Relaxed crystal structures

LiMnAsO4 (Pc), relaxed in r2SCAN+U:
{"group": "Pn", "cell": {"a": 6.465, "b": 5.539, "c": 5.133, "beta": 90.82}, "sites": [["Li", "2a", 0.25, 0.3244, 0.99], ["Mn", "2a", 0.4966, 0.815, 0.9866], ["As", "2a", 0.0002, 0.8265, -0.0042], ["O", "2a", 0.2107, 0.6606, 0.9185], ["O", "2a", 0.7835, 0.7047, 0.8625], ["O", "2a", 0.0279, 0.1114, 0.8805], ["O", "2a", 0.4761, 0.1583, 0.8226]]}

LiMn2AsO6 (R3), relaxed in r2SCAN+U:
{"group": "R3", "cell": {"a": 4.917, "c": 14.225}, "sites": [["Li", "3a", 0, 0, 0.632], ["Mn", "3a", 0, 0, 0.3646], ["Mn", "3a", 0, 0, 0.1655], ["As", "3a", 0, 0, 0.8444], ["O", "9b", 0.3321, 0.0372, 0.2449], ["O", "9b", 0.685, 0.9684, 0.7653]]}

LiMn2AsO6 (R3), relaxed in r2SCAN+U:
{"group": "R3", "cell": {"a": 5.029, "c": 12.896}, "sites": [["Li", "3a", 0, 0, 0.785], ["Mn", "3a", 0, 0, 0.2745], ["Mn", "3a", 0, 0, 0.0012], ["As", "3a", 0, 0, 0.4979], ["O", "9b", 0.0647, 0.3515, 0.0755], ["O", "9b", 0.6666, 0.94, 0.5715]]}

Mn2AsO6 (P1), relaxed in r2SCAN+U:
{"group": "P1", "cell": {"a": 4.83, "b": 4.849, "c": 5.203, "alpha": 66.27, "beta": 88.16, "gamma": 60.54}, "sites": [["Mn", "1a", 0, 0, 0], ["As", "1a", 0.2202, 0.5767, 0.5789], ["Mn", "1a", 0.5369, 0.9423, 0.5331], ["O", "1a", 0.1805, 0.0017, 0.3296], ["O", "1a", 0.2698, 0.1412, 0.7751], ["O", "1a", 0.4363, 0.3958, 0.3428], ["O", "1a", 0.5681, 0.4951, 0.7764], ["O", "1a", 0.8359, 0.7696, 0.318], ["O", "1a", 0.9326, 0.7777, 0.7771]]}
